Relaxed structures from a DFT study of the gas-phase oxidative addition Ru(acac)2(CO) + HCl → RuH(acac)2Cl(CO); acac: acetylacetonate

They can include metastable forms and fragments. Learned potentials proposed many of the starting structures.

A free molecule (11 C, 1 Cl, 15 H, 5 O and 1 Ru atoms, singlet), relaxed in ωB97X-D3(BJ):
33
pbc="F F F"
Ru -0.989 -0.565 -0.813
C -2.256 3.522 -0.628
H -2.656 3.511 0.398
H -1.724 4.466 -0.799
H -3.113 3.443 -1.313
C -1.367 2.315 -0.801
O -1.983 1.208 -0.769
C 0.025 2.509 -0.965
H 0.366 3.544 -0.972
C 1.021 1.529 -1.071
C 2.467 1.949 -1.172
H 3.017 1.531 -0.316
H 2.905 1.517 -2.085
H 2.586 3.04 -1.187
O 0.854 0.261 -1.087
C 1.31 -4.077 0.161
H 1.855 -4.39 1.062
H 2.004 -4.023 -0.691
H 0.545 -4.83 -0.083
C 0.633 -2.739 0.332
O 0.051 -2.316 -0.713
C 0.689 -2.094 1.582
H 1.222 -2.609 2.381
C 0.106 -0.861 1.896
C 0.221 -0.312 3.295
H 0.874 -0.921 3.933
H -0.788 -0.273 3.735
H 0.6 0.72 3.249
O -0.554 -0.114 1.099
C -1.819 -1.353 -2.279
O -2.328 -1.89 -3.147
Cl -2.912 -1.569 0.092
H -0.863 -0.131 -2.327

The reactants' complex (11 C, 1 Cl, 15 H, 5 O and 1 Ru atoms, singlet), relaxed in ωB97X-D3(BJ):
33
pbc="F F F"
Ru -0.94 -0.62 -0.806
C 0.279 -0.334 3.359
H -0.71 -0.269 3.839
H 0.947 -0.941 3.984
H 0.673 0.691 3.285
C 0.112 -0.896 1.965
O -0.633 -0.207 1.201
C 0.758 -2.099 1.631
H 1.367 -2.563 2.408
C 0.671 -2.783 0.402
C 1.405 -4.096 0.244
H 0.691 -4.874 -0.065
H 1.914 -4.409 1.165
H 2.146 -3.992 -0.564
O 0.022 -2.423 -0.627
C 2.488 1.854 -1.35
H 2.861 1.439 -2.299
H 2.62 2.944 -1.352
H 3.088 1.411 -0.541
C 1.045 1.445 -1.17
O 0.87 0.189 -1.108
C 0.056 2.447 -1.09
H 0.408 3.476 -1.163
C -1.327 2.275 -0.9
C -2.213 3.494 -0.795
H -1.658 4.431 -0.933
H -3.012 3.427 -1.548
H -2.692 3.5 0.197
O -1.94 1.165 -0.801
C -1.207 -0.887 -2.616
O -1.359 -1.04 -3.744
Cl -3.147 -1.484 -0.148
H -3.585 -0.271 -0.062
